Relaxed structures from a DFT study of a free-standing 3.11 nm thick (110) film of CuAl2 (I4/mcm); 29 atomic layers, both faces Al-terminated and cut 1.35 Å above the next Al layer

They can include metastable forms, forms that only their symmetry keeps from distorting, and reference structures, such as a clean host or a free molecule. Many lattices were held, and may come from another functional.

A film (30 Al and 14 Cu atoms), relaxed in PBEsol:
44
Lattice="4.7938 0 0 2.3969 4.2391 0 0 0 44.7" pbc="T T F"
Al 2.397 0.746 7.512
Al 2.397 3.493 7.512
Al 4.794 2.12 8.758
Cu 1.198 0 9.661
Cu 3.595 0 9.661
Al 2.397 2.12 10.375
Al 4.794 0.774 11.768
Al 4.794 3.465 11.768
Al 2.397 2.12 13.091
Cu 1.198 0 13.875
Cu 3.595 0 13.875
Al 4.794 2.12 14.647
Al 2.397 0.772 15.992
Al 2.397 3.467 15.992
Al 4.794 2.12 17.338
Cu 1.198 0 18.109
Cu 3.595 0 18.109
Al 2.397 2.12 18.883
Al 4.794 0.769 20.226
Al 4.794 3.47 20.226
Al 2.397 2.12 21.574
Cu 1.198 0 22.35
Cu 3.595 0 22.35
Al 4.794 2.12 23.126
Al 2.397 0.769 24.474
Al 2.397 3.47 24.474
Al 4.794 2.12 25.817
Cu 1.198 0 26.591
Cu 3.595 0 26.591
Al 2.397 2.12 27.362
Al 4.794 0.772 28.708
Al 4.794 3.467 28.708
Al 2.397 2.12 30.053
Cu 1.198 0 30.825
Cu 3.595 0 30.825
Al 4.794 2.12 31.609
Al 2.397 0.774 32.932
Al 2.397 3.465 32.932
Al 4.794 2.12 34.325
Cu 1.198 0 35.039
Cu 3.595 0 35.039
Al 2.397 2.12 35.942
Al 4.794 0.746 37.188
Al 4.794 3.493 37.188

A film (30 Al and 14 Cu atoms), relaxed in r2SCAN:
44
Lattice="4.7938 0 0 2.3969 4.2391 0 0 0 44.7" pbc="T T F"
Al 2.397 0.754 7.518
Al 2.397 3.485 7.518
Al 4.794 2.12 8.762
Cu 1.198 0 9.66
Cu 3.595 0 9.66
Al 2.397 2.12 10.364
Al 4.794 0.773 11.765
Al 4.794 3.466 11.765
Al 2.397 2.12 13.094
Cu 1.198 0 13.874
Cu 3.595 0 13.874
Al 4.794 2.12 14.641
Al 2.397 0.772 15.993
Al 2.397 3.467 15.993
Al 4.794 2.12 17.341
Cu 1.198 0 18.11
Cu 3.595 0 18.11
Al 2.397 2.12 18.875
Al 4.794 0.771 20.229
Al 4.794 3.469 20.229
Al 2.397 2.12 21.579
Cu 1.198 0 22.35
Cu 3.595 0 22.35
Al 4.794 2.12 23.121
Al 2.397 0.771 24.471
Al 2.397 3.469 24.471
Al 4.794 2.12 25.825
Cu 1.198 0 26.59
Cu 3.595 0 26.59
Al 2.397 2.12 27.359
Al 4.794 0.772 28.707
Al 4.794 3.467 28.707
Al 2.397 2.12 30.059
Cu 1.198 0 30.826
Cu 3.595 0 30.826
Al 4.794 2.12 31.606
Al 2.397 0.773 32.935
Al 2.397 3.466 32.935
Al 4.794 2.12 34.336
Cu 1.198 0 35.04
Cu 3.595 0 35.04
Al 2.397 2.12 35.938
Al 4.794 0.754 37.182
Al 4.794 3.485 37.182
